Relaxed surfaces of OGa6N5 (R3m)

Miller indices refer to the conventional cell with roughly a = 3.2 Å, c = 94.6 Å. A slab's termination, or an adsorbate's site, needn't be the most stable one. Unless it was free, the lattice is the bulk crystal's, which may come from another functional.

A (0001) slab (12 Ga, 10 N and 2 O atoms), relaxed in r2SCAN with the first 16 atoms held:
24
Lattice="3.1848 0 0 -1.5924 2.7581 0 0 0 43.5078" pbc="T T F"
Ga 1.592 0.919 12.876
N 0 1.839 13.521
Ga 0 1.839 15.468
N 1.592 0.919 16.113
Ga 1.592 0.919 18.061
N 0 1.839 18.705
Ga 0 1.839 20.653
N 1.592 0.919 21.297
Ga 1.592 0.919 23.245
N 0 1.839 23.89
Ga 0 1.839 25.838
N 1.592 0.919 26.482
Ga 1.592 0.919 28.43
N 0 1.839 29.074
Ga 0 1.839 31.022
N 1.592 0.919 31.667
O 0 0 7.087
Ga 0 1.839 7.744
Ga 0 1.839 10.244
N 1.592 0.919 10.939
Ga 1.592 0.919 33.606
N 0 1.839 34.272
Ga 0 1.839 36.213
O 1.592 0.919 36.75

A (11-20) slab (84 Ga, 70 N and 14 O atoms), relaxed in r2SCAN:
168
Lattice="5.5163 0 0 1.8388 31.5052 0 0 0 23.4945" pbc="T T F"
N 5.526 27.62 6.935
O 1.978 29.976 6.893
Ga 5.389 0.43 7.043
N 1.843 3.868 6.988
N 5.534 6.531 6.966
N 1.855 9.158 6.973
N 5.521 11.772 6.979
N 1.846 14.385 6.982
N 5.509 16.993 6.982
N 1.833 19.605 6.979
N 5.502 22.217 6.971
N 1.793 24.878 6.962
O 5.387 31.388 7.013
Ga 1.608 26.696 7.137
Ga 5.646 29.474 7.066
Ga 0.227 2.985 7.185
Ga 1.648 5.687 7.199
Ga 5.724 8.342 7.185
Ga 1.659 10.967 7.19
Ga 5.706 13.581 7.191
Ga 1.651 16.194 7.192
Ga 5.693 18.803 7.19
Ga 1.641 21.414 7.184
Ga 5.679 24.029 7.167
Ga 2.803 3.197 8.535
N 4.633 3.874 8.508
Ga 4.596 5.848 8.491
N 2.778 6.51 8.528
Ga 2.793 8.473 8.5
N 4.608 9.137 8.542
Ga 4.587 11.094 8.511
Ga 2.779 13.709 8.516
Ga 4.577 16.32 8.519
Ga 2.767 18.932 8.516
Ga 4.564 21.545 8.507
N 2.749 22.215 8.537
Ga 2.754 24.177 8.483
N 4.574 24.843 8.51
Ga 4.574 26.818 8.451
N 2.736 27.422 8.503
Ga 2.751 29.377 8.499
Ga 2.736 0.732 8.56
N 2.769 11.754 8.552
N 4.597 14.366 8.556
N 2.758 16.978 8.557
N 4.584 19.59 8.552
O 0.894 0.084 8.722
O 4.569 29.657 8.667
N 1.883 3.956 10.144
N 5.516 6.527 10.133
N 1.864 9.131 10.141
N 1.84 19.581 10.149
N 5.489 22.189 10.141
Ga 5.503 24.152 10.145
N 1.84 24.771 10.138
Ga 1.832 26.725 10.148
N 5.491 27.306 10.141
O 1.819 29.573 10.144
O 3.695 0.073 10.198
Ga 5.493 0.848 10.233
Ga 5.558 3.286 10.192
Ga 1.852 5.894 10.167
Ga 5.535 8.484 10.161
Ga 1.841 11.091 10.166
N 5.515 11.741 10.15
Ga 5.526 13.702 10.171
N 1.851 14.354 10.154
Ga 1.829 16.315 10.172
N 5.504 16.968 10.154
Ga 5.515 18.929 10.17
Ga 1.818 21.543 10.16
Ga 5.51 29.242 10.184
O 0.918 0.015 11.747
Ga 2.758 0.823 11.747
Ga 2.779 3.281 11.747
N 4.612 3.991 11.747
Ga 4.61 5.921 11.747
N 2.768 6.56 11.747
Ga 2.768 8.506 11.747
N 4.614 9.14 11.747
Ga 4.609 11.099 11.747
N 2.766 11.746 11.747
Ga 2.76 13.707 11.747
N 4.598 14.36 11.747
Ga 4.595 16.322 11.747
N 2.756 16.977 11.747
Ga 2.749 18.94 11.747
N 4.59 19.588 11.747
Ga 4.587 21.55 11.747
N 2.74 22.178 11.747
Ga 2.734 24.131 11.747
N 4.58 24.749 11.747
Ga 4.58 26.69 11.747
N 2.748 27.348 11.747
Ga 2.743 29.322 11.747
O 4.587 29.611 11.747
O 3.695 0.073 13.296
Ga 5.493 0.848 13.262
Ga 5.558 3.286 13.303
Ga 1.852 5.894 13.328
Ga 5.535 8.484 13.334
Ga 1.841 11.091 13.328
N 5.515 11.741 13.344
Ga 5.526 13.702 13.324
N 1.851 14.354 13.341
Ga 1.829 16.315 13.322
N 5.504 16.968 13.341
Ga 5.515 18.929 13.324
N 1.84 19.581 13.345
Ga 1.818 21.543 13.334
Ga 5.503 24.152 13.35
Ga 1.832 26.725 13.347
Ga 5.51 29.242 13.311
N 1.883 3.956 13.35
N 5.516 6.527 13.361
N 1.864 9.131 13.353
N 5.489 22.189 13.353
N 1.84 24.771 13.356
N 5.491 27.306 13.353
O 1.819 29.573 13.35
O 0.894 0.084 14.773
O 4.569 29.657 14.827
Ga 2.736 0.732 14.934
N 2.769 11.754 14.942
N 4.597 14.366 14.938
N 2.758 16.978 14.938
N 4.584 19.59 14.942
Ga 2.803 3.197 14.959
N 4.633 3.874 14.986
Ga 4.596 5.848 15.003
N 2.778 6.51 14.966
Ga 2.793 8.473 14.995
N 4.608 9.137 14.953
Ga 4.587 11.094 14.983
Ga 2.779 13.709 14.978
Ga 4.577 16.32 14.976
Ga 2.767 18.932 14.978
Ga 4.564 21.545 14.987
N 2.749 22.215 14.957
Ga 2.754 24.177 15.011
N 4.574 24.843 14.984
Ga 4.574 26.818 15.044
N 2.736 27.422 14.992
Ga 2.751 29.377 14.996
Ga 0.227 2.985 16.309
Ga 1.648 5.687 16.296
Ga 5.724 8.342 16.309
Ga 1.659 10.967 16.305
Ga 5.706 13.581 16.303
Ga 1.651 16.194 16.302
Ga 5.693 18.803 16.304
Ga 1.641 21.414 16.311
Ga 5.679 24.029 16.327
Ga 1.608 26.696 16.357
Ga 5.646 29.474 16.429
Ga 5.389 0.43 16.452
N 1.843 3.868 16.507
N 5.534 6.531 16.528
N 1.855 9.158 16.521
N 5.521 11.772 16.515
N 1.846 14.385 16.513
N 5.509 16.993 16.512
N 1.833 19.605 16.515
N 5.502 22.217 16.524
N 1.793 24.878 16.533
O 5.387 31.388 16.482
N 5.526 27.62 16.56
O 1.978 29.976 16.602

A (10-11) slab (48 Ga, 40 N and 8 O atoms), relaxed in r2SCAN with the first 48 atoms held:
96
Lattice="3.1848 0 0 -1.5924 31.5186 0 0 0 23.9334" pbc="T T F"
O 0 0.08 9.727
N 1.592 27.386 9.85
Ga 1.592 29.345 9.793
Ga 1.592 24.149 9.944
N 1.592 22.202 10.001
Ga 1.592 18.966 10.096
Ga 1.592 13.784 10.247
N 1.592 17.019 10.152
N 1.592 11.837 10.304
Ga 1.592 8.601 10.398
N 1.592 6.654 10.455
Ga 1.592 0.9 10.623
Ga 1.592 3.39 10.55
O 0 29.689 10.702
N 0 24.819 10.845
Ga 0 26.767 10.788
Ga 0 21.584 10.939
N 0 19.637 10.996
N 0 14.455 11.147
Ga 0 16.402 11.09
Ga 0 11.219 11.241
N 0 9.272 11.298
N 0 4.091 11.449
Ga 0 6.037 11.393
O 1.592 0.16 12.484
Ga 0 29.426 12.55
N 0 27.466 12.607
Ga 0 24.229 12.701
N 0 22.282 12.758
N 0 17.1 12.909
Ga 0 19.047 12.853
Ga 0 13.864 13.004
N 0 11.917 13.061
N 0 6.735 13.212
Ga 0 8.682 13.155
Ga 0 3.47 13.307
Ga 0 0.981 13.38
Ga 1.592 26.847 13.545
O 1.592 29.769 13.459
N 1.592 24.9 13.602
Ga 1.592 21.665 13.696
Ga 1.592 16.482 13.847
N 1.592 19.718 13.753
N 1.592 14.535 13.904
Ga 1.592 11.3 13.998
Ga 1.592 6.117 14.15
N 1.592 9.353 14.055
N 1.592 4.172 14.206
O 0 31.299 6.798
N 0 27.507 7.064
Ga 0 29.344 7.069
N 0 22.21 7.291
N 0 16.969 7.427
Ga 0 24.017 7.437
N 0 11.758 7.576
Ga 0 18.769 7.591
Ga 0 0.428 7.677
N 0 6.515 7.74
Ga 0 13.557 7.746
Ga 0 8.318 7.914
Ga 1.592 26.864 7.893
Ga 0 2.953 8.048
N 1.592 24.88 8.024
O 1.592 29.772 8.005
Ga 1.592 21.579 8.081
Ga 1.592 16.361 8.236
N 1.592 19.621 8.187
N 1.592 14.41 8.339
Ga 1.592 11.151 8.386
Ga 1.592 5.896 8.541
N 1.592 9.194 8.483
N 1.592 3.904 8.601
O 0 0.287 15.104
N 1.592 27.718 15.448
Ga 1.592 29.707 15.423
N 1.592 22.436 15.565
Ga 1.592 24.396 15.551
N 1.592 17.226 15.713
Ga 1.592 19.177 15.703
N 1.592 12.027 15.866
Ga 1.592 13.979 15.856
N 1.592 6.797 16.033
Ga 1.592 8.761 16.015
Ga 0 26.875 16.066
Ga 1.592 0.761 16.16
Ga 1.592 3.444 16.188
Ga 0 21.619 16.209
N 0 25.08 16.3
O 0 30.211 16.294
Ga 0 16.414 16.36
Ga 0 11.205 16.505
N 0 19.832 16.476
Ga 0 5.931 16.625
N 0 14.628 16.633
N 0 9.419 16.781
N 0 4.14 16.919

A (01-12) slab (48 Ga, 40 N and 8 O atoms), relaxed in r2SCAN with the first 40 atoms held:
96
Lattice="3.1848 0 0 0 31.5588 0 0 0 25.7588" pbc="T T F"
Ga 0 0.498 10.688
Ga 0 2.984 10.833
N 0 6.244 11.023
Ga 0 8.188 11.136
N 0 11.42 11.325
Ga 0 13.364 11.439
N 0 16.596 11.627
Ga 0 18.54 11.741
N 1.592 3.604 11.79
Ga 1.592 5.547 11.903
N 0 21.772 11.929
Ga 0 23.716 12.043
N 1.592 8.778 12.092
Ga 1.592 10.723 12.205
N 0 26.949 12.231
Ga 0 28.906 12.346
N 1.592 13.954 12.394
Ga 1.592 15.899 12.507
O 0 31.156 12.477
N 1.592 19.13 12.696
Ga 1.592 21.075 12.809
N 1.592 24.306 12.998
Ga 1.592 26.251 13.112
O 1.592 29.169 13.282
Ga 1.592 0.337 13.441
Ga 1.592 2.823 13.586
N 1.592 6.083 13.776
Ga 1.592 8.028 13.89
N 1.592 11.259 14.078
Ga 1.592 13.204 14.192
N 1.592 16.435 14.381
N 0 3.443 14.543
Ga 1.592 18.38 14.494
Ga 0 5.386 14.657
N 1.592 21.611 14.683
N 0 8.618 14.845
Ga 1.592 23.555 14.796
Ga 0 10.562 14.959
N 1.592 26.788 14.985
Ga 1.592 28.745 15.099
O 0 31.202 7.359
Ga 1.592 0.418 7.777
Ga 1.592 2.86 8.293
N 1.592 6.372 8.306
Ga 1.592 8.15 8.631
N 1.592 11.589 8.602
Ga 1.592 13.366 8.925
N 1.592 16.79 8.909
N 0 3.726 8.98
Ga 0 5.687 9.056
Ga 1.592 18.57 9.228
N 1.592 22.028 9.235
N 0 8.961 9.289
Ga 0 10.914 9.355
Ga 1.592 23.82 9.535
N 1.592 27.344 9.48
N 0 14.161 9.596
Ga 0 16.113 9.659
Ga 1.592 29.192 9.659
O 1.592 31.311 9.735
N 0 19.364 9.898
Ga 0 21.328 9.957
N 0 24.622 10.201
Ga 0 26.629 10.216
O 0 29.482 10.6
N 0 13.78 15.137
O 1.592 31.02 15.139
Ga 0 15.717 15.209
N 0 18.958 15.433
Ga 0 20.893 15.509
N 0 24.139 15.744
Ga 0 26.07 15.821
O 0 29.149 16.047
Ga 0 0.047 16.121
Ga 0 2.648 16.448
N 0 5.929 16.589
Ga 0 7.885 16.741
N 0 11.124 16.882
Ga 0 13.068 17.041
Ga 1.592 5.05 17.132
N 0 16.296 17.145
N 1.592 3.238 17.253
Ga 0 18.233 17.327
N 0 21.471 17.45
Ga 1.592 10.261 17.456
N 1.592 8.457 17.573
Ga 0 23.406 17.633
Ga 1.592 15.445 17.728
N 0 26.672 17.788
N 1.592 13.642 17.868
Ga 1.592 20.611 18.026
Ga 0 28.613 17.957
N 1.592 18.809 18.158
Ga 1.592 25.789 18.337
N 1.592 23.99 18.46
O 1.592 29.247 18.487
